Relaxed surfaces of Ru9GeZn6Sb8 (Fm-3m)

Miller indices refer to the conventional cell with roughly a = 11.9 Å. A slab's termination, or an adsorbate's site, needn't be the most stable one. Unless it was free, the lattice is the bulk crystal's, which may come from another functional.

A (110) slab (3 Ge, 27 Ru, 24 Sb and 18 Zn atoms), relaxed in r2SCAN+rVV10 with the first 24 atoms held:
72
Lattice="8.3961 0 0 0 11.8739 0 0 0 25.1273" pbc="T T F"
Zn 0 0 11.408
Ru 4.198 0 11.408
Sb 4.198 2.668 11.408
Sb 0 2.968 11.408
Ru 2.132 4.476 11.408
Ru 6.264 4.476 11.408
Zn 0 5.937 11.408
Ge 4.198 5.937 11.408
Ru 2.132 7.398 11.408
Ru 6.264 7.398 11.408
Sb 0 8.905 11.408
Sb 4.198 9.205 11.408
Sb 2.311 0 13.295
Sb 6.085 0 13.295
Ru 0 1.461 13.54
Zn 2.099 2.968 13.507
Zn 6.297 2.968 13.507
Ru 4.198 4.476 13.474
Ru 4.198 7.398 13.474
Zn 2.099 8.905 13.507
Zn 6.297 8.905 13.507
Ru 0 10.413 13.54
Sb 1.887 5.937 13.719
Sb 6.509 5.937 13.719
Ge 0 0 7.036
Zn 4.198 0 6.955
Sb 4.198 2.927 7.118
Sb 4.198 8.947 7.118
Ru 2.045 1.416 7.298
Ru 6.351 1.416 7.298
Sb 0 3.259 7.274
Zn 4.198 5.937 7.251
Sb 0 8.615 7.274
Ru 2.045 10.458 7.298
Ru 6.351 10.458 7.298
Ru 0 5.937 7.444
Sb 1.878 5.937 9.149
Sb 6.518 5.937 9.149
Ru 0 1.454 9.289
Zn 2.083 2.998 9.281
Zn 6.313 2.998 9.281
Ru 4.198 4.467 9.326
Ru 4.198 7.407 9.326
Zn 2.083 8.876 9.281
Zn 6.313 8.876 9.281
Ru 0 10.42 9.289
Sb 2.299 0 9.523
Sb 6.097 0 9.523
Zn 4.198 5.937 15.546
Ge 0 0 15.619
Ru 2.094 1.47 15.602
Ru 6.303 1.47 15.602
Sb 4.198 2.978 15.571
Sb 0 3.277 15.612
Ru 0 5.937 15.641
Sb 0 8.597 15.612
Sb 4.198 8.896 15.571
Ru 2.094 10.404 15.602
Ru 6.303 10.404 15.602
Zn 4.198 0 15.78
Sb 1.995 5.937 17.451
Sb 6.401 5.937 17.451
Ru 0 1.516 17.579
Ru 4.198 4.507 17.61
Ru 4.198 7.367 17.61
Ru 0 10.358 17.579
Zn 2.069 3.067 17.737
Zn 6.327 3.067 17.737
Zn 2.069 8.807 17.737
Zn 6.327 8.807 17.737
Sb 2.16 0 17.945
Sb 6.236 0 17.945

A (311) slab (3 Ge, 27 Ru, 24 Sb and 18 Zn atoms), relaxed in r2SCAN+rVV10 with the first 29 atoms held:
72
Lattice="8.3961 0 0 -4.198 13.9233 0 0 0 24.7198" pbc="T T F"
Ru 0 2.492 10.35
Ge 0 0 10.79
Zn 4.198 0 10.79
Zn -2.099 6.962 10.79
Zn 2.099 6.962 10.79
Ru 4.198 11.432 11.231
Sb 0 8.988 11.414
Sb 4.198 8.86 11.685
Sb 2.311 2.091 11.776
Sb 6.085 2.091 11.776
Ru -2.132 13.3 12.111
Ru 2.132 13.3 12.111
Ru 0 6.349 12.168
Zn 0 3.797 12.58
Ru 4.198 3.797 12.58
Zn -2.099 10.759 12.58
Zn 2.099 10.759 12.58
Ru 0 1.246 12.992
Ru -2.066 8.217 13.049
Ru 2.066 8.217 13.049
Sb 2.311 5.504 13.385
Sb 6.085 5.504 13.385
Sb 0 12.658 13.475
Sb 4.198 12.53 13.747
Ru 0 10.086 13.93
Zn 2.099 0.633 14.37
Zn 6.297 0.633 14.37
Ge 0 7.595 14.37
Zn 4.198 7.595 14.37
Zn 0 5.78 7.296
Zn -2.176 13.124 7.324
Zn 2.176 13.124 7.324
Ge 4.198 4.666 7.616
Sb 4.198 0.849 7.699
Sb 0 1.302 7.74
Sb -1.864 8.296 8.258
Sb 1.864 8.296 8.258
Zn 1.83 3.192 8.64
Zn 6.566 3.192 8.64
Ru 2.202 5.699 8.567
Ru 6.194 5.699 8.567
Ru 4.198 12.688 8.66
Zn 4.198 10.112 8.848
Ru 0 9.985 9.08
Ru 4.198 2.825 9.393
Ru 4.198 7.649 9.378
Ru 2.137 0.71 9.478
Ru 6.259 0.71 9.478
Sb -1.88 11.785 9.815
Sb 1.88 11.785 9.815
Sb 0 5.043 9.936
Sb 4.198 5.193 10.376
Ru 0 5.091 14.789
Sb 4.198 2.606 14.917
Sb 0 2.486 15.355
Sb -2.338 9.663 15.441
Sb 2.338 9.663 15.441
Ru 2.118 6.938 15.659
Ru 6.278 6.938 15.659
Ru 0 13.904 15.78
Ru 4.198 11.514 16.074
Zn 0 11.439 16.212
Zn 1.969 4.428 16.337
Zn 6.427 4.428 16.337
Ru 0 8.893 16.41
Ru 2.251 1.904 16.556
Ru 6.145 1.904 16.556
Sb -2.329 13.228 16.828
Sb 2.329 13.228 16.828
Sb 4.198 6.089 16.967
Ru 4.198 3.508 17.277
Sb 0 6.4 17.267

A (111) slab (2 Ge, 18 Ru, 16 Sb and 12 Zn atoms), relaxed in r2SCAN+rVV10 with the first 17 atoms held:
48
Lattice="8.3961 0 0 -4.198 7.2712 0 0 0 27.2333" pbc="T T F"
Sb 4.198 2.424 11.454
Sb 0 2.179 11.627
Sb -2.311 6.182 11.627
Sb 2.311 6.182 11.627
Ru 0 4.847 12.271
Ru 0 0 13.168
Zn 4.198 0 13.168
Zn -2.099 3.636 13.168
Zn 2.099 3.636 13.168
Ru 4.198 2.424 14.065
Sb 1.887 1.089 14.709
Sb 6.509 1.089 14.709
Sb 4.198 5.092 14.709
Sb 0 4.847 14.882
Ru 4.198 0.038 15.752
Ru 2.132 3.617 15.752
Ru 6.264 3.617 15.752
Ru 0 4.847 7.261
Sb 4.198 0.086 7.857
Sb 2.173 3.593 7.857
Sb 6.223 3.593 7.857
Sb 0 0 8.089
Ru 0 2.403 8.944
Ru -2.117 6.07 8.944
Ru 2.117 6.07 8.944
Zn 2.171 1.254 9.685
Zn 6.225 1.254 9.685
Ge 0 4.847 9.701
Zn 4.198 4.764 9.685
Ru -2.044 3.668 10.594
Ru 2.044 3.668 10.594
Ru 0 7.207 10.594
Zn 0 2.366 16.555
Zn -2.149 6.088 16.555
Zn 2.149 6.088 16.555
Ge 4.198 2.424 16.714
Ru 2.122 1.225 17.438
Ru 6.274 1.225 17.438
Ru 4.198 4.821 17.438
Sb -1.897 3.752 18.435
Sb 1.897 3.752 18.435
Sb 0 7.037 18.435
Sb 0 0 18.631
Ru 4.198 2.424 19.267
Ru 0 4.847 19.757
Zn 2.129 1.229 20.051
Zn 6.267 1.229 20.051
Zn 4.198 4.813 20.051

A (210) slab (4 Ge, 36 Ru, 32 Sb and 24 Zn atoms), relaxed in r2SCAN+rVV10 with the first 40 atoms held:
96
Lattice="11.8739 0 0 -5.9369 13.2754 0 0 0 25.577" pbc="T T F"
Ru 4.476 4.657 10.829
Ru 7.398 4.657 10.829
Ru -4.476 11.315 10.787
Ru 4.476 11.315 10.787
Sb 5.937 2.387 11.327
Zn 2.968 2.655 11.461
Zn 8.905 2.655 11.461
Sb -2.968 9.293 11.461
Zn 0 9.293 11.461
Sb 2.968 9.293 11.461
Zn 5.937 9.293 11.461
Sb 0 2.923 11.595
Ru 1.461 0.653 12.093
Ru 10.413 0.653 12.093
Ru 4.476 7.27 12.135
Ru 7.398 7.27 12.135
Sb 0 12.082 12.52
Ru 0 5.31 12.789
Sb 2.668 5.31 12.789
Ge 5.937 5.31 12.789
Sb 9.205 5.31 12.789
Zn -2.968 11.948 12.789
Zn 2.968 11.948 12.789
Sb 5.937 11.814 13.057
Ru 4.476 3.35 13.442
Ru 7.398 3.35 13.442
Ru -1.461 9.967 13.484
Ru 1.461 9.967 13.484
Sb 0 7.697 13.982
Zn 0 1.328 14.116
Sb 2.968 1.328 14.116
Zn 5.937 1.328 14.116
Sb 8.905 1.328 14.116
Zn -2.968 7.965 14.116
Zn 2.968 7.965 14.116
Sb 5.937 8.234 14.25
Ru 4.476 5.963 14.748
Ru 7.398 5.963 14.748
Ru -1.461 12.58 14.79
Ru 1.461 12.58 14.79
Sb 0.061 1.284 7.297
Sb -3.292 7.855 7.638
Sb 3.251 7.873 7.635
Zn 8.86 1.345 7.657
Ru 5.915 8.016 7.685
Ru -1.406 6.088 8.264
Ru 1.358 6.104 8.267
Ru -4.529 12.551 8.345
Ru 4.375 12.654 8.281
Zn -0.022 3.953 8.561
Sb 5.874 10.4 8.622
Sb 8.905 4.065 8.697
Zn -2.999 10.549 8.728
Zn 2.927 10.587 8.727
Sb 2.847 4.069 8.791
Zn 5.971 3.902 8.888
Sb -0.02 10.844 9.097
Ru -1.484 8.678 9.4
Ru 1.456 8.679 9.409
Ru 1.473 2.002 9.51
Ru 10.402 2.03 9.524
Sb 5.93 6.791 9.911
Sb 3.275 0.043 10.053
Ge 11.84 0.05 10.135
Zn -2.969 6.654 10.177
Zn 2.966 6.664 10.165
Ru -0.011 13.218 10.241
Sb 2.632 13.258 10.165
Sb -0.014 6.568 10.401
Sb -0.032 4.148 15.081
Ru 5.927 10.681 15.315
Sb -3.305 10.636 15.384
Zn 8.768 3.884 15.528
Ge -0.041 10.571 15.488
Sb 3.267 10.582 15.497
Zn 3.124 3.855 15.563
Sb 5.939 3.815 15.726
Ru -1.45 8.557 16.066
Ru 1.475 8.605 16.09
Ru 1.37 2.042 16.177
Ru 10.475 2.042 16.161
Sb 5.915 13.004 16.547
Zn 5.948 6.751 16.708
Zn 2.86 0.06 16.773
Zn 8.961 0.076 16.765
Zn -0.004 6.633 16.791
Sb 2.933 6.566 16.806
Sb 5.878 0.131 16.951
Sb 8.738 6.61 16.977
Ru 1.357 4.513 17.215
Ru -1.436 4.595 17.232
Ru -1.63 11.237 17.307
Ru 1.459 11.323 17.274
Zn -3.104 9.251 17.88
Ge -0.096 2.775 18.146
Sb 0.027 9.341 18.262

A (331) slab (4 Ge, 36 Ru, 32 Sb and 24 Zn atoms), relaxed in r2SCAN+rVV10 with the first 36 atoms held:
96
Lattice="8.3961 0 0 4.198 18.2988 0 0 0 25.2474" pbc="T T F"
Ru 8.396 1.896 10.86
Sb 8.396 9.631 11.227
Sb 4.198 9.923 11.158
Sb 2.311 0.53 11.434
Sb 6.085 0.53 11.434
Ru 4.198 17.351 11.53
Ru 2.132 8.164 11.573
Ru 6.264 8.164 11.573
Ge 4.198 6.742 11.908
Zn 8.396 6.742 11.908
Zn 6.297 15.891 11.908
Zn 10.495 15.891 11.908
Ru 2.132 5.32 12.243
Ru 6.264 5.32 12.243
Ru 8.396 14.431 12.286
Sb 6.085 12.953 12.383
Sb 10.707 12.953 12.383
Sb 8.396 3.852 12.589
Sb 4.198 3.56 12.658
Ru 8.396 11.588 12.957
Ru 4.198 0.963 13.27
Zn 8.396 0.963 13.27
Zn 6.297 10.113 13.27
Zn 10.495 10.113 13.27
Ru 4.198 8.638 13.584
Sb 8.396 16.665 13.882
Sb 4.198 16.373 13.951
Sb 1.887 7.272 14.158
Sb 6.509 7.272 14.158
Ru 4.198 5.794 14.254
Ru 6.33 14.905 14.297
Ru 10.462 14.905 14.297
Zn 2.099 4.334 14.632
Zn 6.297 4.334 14.632
Zn 4.198 13.483 14.632
Ge 8.396 13.483 14.632
Sb 8.396 8.322 7.477
Zn 6.379 14.936 7.822
Zn 10.413 14.936 7.822
Ru 4.198 16.255 7.828
Zn 4.198 5.913 7.903
Ru 8.396 5.836 8.065
Ru 8.396 13.466 8.306
Sb 4.198 2.803 8.478
Sb 8.396 3.184 8.457
Sb 6.201 12.141 8.724
Sb 10.591 12.141 8.724
Ge 8.396 0.115 8.825
Ru 8.396 10.583 8.771
Zn 8.396 18.209 8.916
Ru 2.066 1.429 8.967
Ru 6.33 1.429 8.967
Zn 2.165 9.225 9.116
Zn 6.232 9.225 9.116
Ru 6.198 16.908 9.503
Ru 10.594 16.908 9.503
Ru 4.198 7.68 9.615
Sb 1.895 6.265 9.701
Sb 6.501 6.265 9.701
Sb 8.396 15.494 9.904
Sb 4.198 15.061 10.077
Ru 4.198 4.788 10.197
Zn 2.057 3.421 10.524
Zn 6.339 3.421 10.524
Ru 4.198 12.499 10.492
Zn 8.396 12.508 10.594
Ru 6.29 12.062 14.907
Ru 10.502 12.062 14.907
Sb 2.31 1.436 15.024
Sb 6.086 1.436 15.024
Ru 8.396 2.855 14.994
Sb 8.396 10.328 15.375
Sb 4.198 10.536 15.376
Ru 8.396 0.076 15.774
Zn 4.198 7.582 16.001
Ru 8.396 7.715 16.075
Zn 6.112 16.719 16.127
Zn 10.68 16.719 16.127
Ru 8.396 15.458 16.282
Sb 8.396 5.055 16.595
Sb 4.198 4.725 16.68
Ru 2.032 3.312 16.945
Ru 6.364 3.312 16.945
Ru 8.396 12.489 16.868
Sb 6.173 13.959 16.901
Sb 10.619 13.959 16.901
Ru 2.062 0.599 17.424
Ru 6.334 0.599 17.424
Zn 6.238 11.063 17.353
Zn 10.555 11.063 17.353
Zn 4.198 2.011 17.539
Ge 8.396 1.935 17.565
Sb 6.513 8.348 17.749
Sb 10.279 8.348 17.749
Ru 4.198 9.318 17.702
Sb 8.396 17.468 17.893

A (211) slab (5 Ge, 45 Ru, 40 Sb and 30 Zn atoms), relaxed in r2SCAN+rVV10 with the first 48 atoms held:
120
Lattice="8.3961 0 0 0 20.5661 0 0 0 27.9956" pbc="T T F"
Sb 0 8.742 12.057
Ru 0 0.843 12.264
Zn 0 3.428 12.302
Ru 4.198 3.428 12.302
Ru 0 6.012 12.341
Sb 4.198 8.569 12.302
Ru 4.198 11.18 12.302
Zn 0 13.711 12.302
Ge 4.198 13.711 12.302
Ru 4.198 16.241 12.302
Sb 4.198 18.852 12.302
Sb 0 18.679 12.547
Sb 2.311 4.968 13.392
Sb 6.085 4.968 13.392
Zn 2.099 0 13.514
Zn 6.297 0 13.514
Ru 2.066 7.699 13.533
Ru 6.33 7.699 13.533
Zn 2.099 10.283 13.514
Zn 6.297 10.283 13.514
Ru 2.132 12.867 13.495
Ru 6.264 12.867 13.495
Sb 1.887 15.598 13.637
Sb 6.509 15.598 13.637
Sb 4.198 1.887 14.481
Sb 0 1.714 14.726
Ru 0 4.325 14.726
Ge 0 6.855 14.726
Zn 4.198 6.855 14.726
Ru 0 9.386 14.726
Sb 0 11.997 14.726
Ru 4.198 14.554 14.688
Ru 0 17.138 14.726
Zn 4.198 17.138 14.726
Ru 4.198 19.723 14.764
Sb 4.198 11.824 14.971
Sb 1.887 18.679 15.816
Sb 6.509 18.679 15.816
Zn 2.099 3.428 15.938
Zn 6.297 3.428 15.938
Ru 2.066 6.012 15.919
Ru 6.33 6.012 15.919
Zn 2.099 13.711 15.938
Zn 6.297 13.711 15.938
Ru 2.132 0.843 15.957
Ru 6.264 0.843 15.957
Sb 2.311 8.742 16.061
Sb 6.085 8.742 16.061
Sb 0 1.772 7.224
Ru 0 19.787 7.536
Sb 4.198 2.098 7.579
Zn 0 6.536 7.591
Ru 4.198 4.689 7.791
Zn 1.894 3.558 8.372
Zn 6.502 3.558 8.372
Sb 2.162 18.808 8.517
Sb 6.234 18.808 8.517
Ru 2.166 0.949 8.688
Ru 6.23 0.949 8.688
Ru 2.233 6.044 8.687
Ru 6.163 6.044 8.687
Sb 1.867 8.651 8.884
Sb 6.529 8.651 8.884
Sb 4.198 15.42 9.649
Ge 0 0.021 9.812
Ru 4.198 7.772 9.815
Zn 4.198 10.275 9.807
Zn 4.198 20.475 9.837
Ru 0 2.516 9.908
Sb 0 5.127 9.888
Ru 0 17.995 9.948
Ru 0 10.18 9.95
Sb 0 15.439 9.957
Ru 4.198 12.804 10.06
Sb 4.198 5.044 10.28
Sb 1.873 11.864 10.897
Sb 6.523 11.864 10.897
Zn 2.195 17.163 10.977
Zn 6.201 17.163 10.977
Zn 2.079 6.911 11.102
Zn 6.317 6.911 11.102
Ru 2.101 14.589 11.143
Ru 6.295 14.589 11.143
Ru 2.031 19.763 11.066
Ru 6.365 19.763 11.066
Sb 2.326 1.918 11.16
Sb 6.07 1.918 11.16
Sb 0 15.405 16.672
Ru 4.198 2.564 17.109
Ru 0 7.7 17.123
Ru 4.198 10.439 17.082
Ru 4.198 18.129 17.09
Zn 0 20.518 17.137
Ru 0 12.803 17.205
Sb 4.198 15.451 17.19
Ge 4.198 0.069 17.282
Zn 0 10.271 17.283
Sb 0 4.989 17.359
Sb 4.198 5.275 17.405
Ru 0 17.632 17.978
Sb 2.318 11.974 18.165
Sb 6.078 11.974 18.165
Zn 2.062 6.964 18.346
Zn 6.334 6.964 18.346
Ru 1.955 14.617 18.312
Ru 6.441 14.617 18.312
Sb 1.894 1.897 18.408
Sb 6.502 1.897 18.408
Ru 2.087 19.721 18.367
Ru 6.309 19.721 18.367
Zn 2.366 17.121 18.587
Zn 6.03 17.121 18.587
Ru 0 3.342 19.32
Ge 0 15.515 19.489
Ru 4.198 0.979 19.617
Zn 4.198 3.51 19.57
Sb 4.198 18.817 19.928
Sb 0 19.219 20.065
Zn 2.169 0.204 20.786
Zn 6.227 0.204 20.786
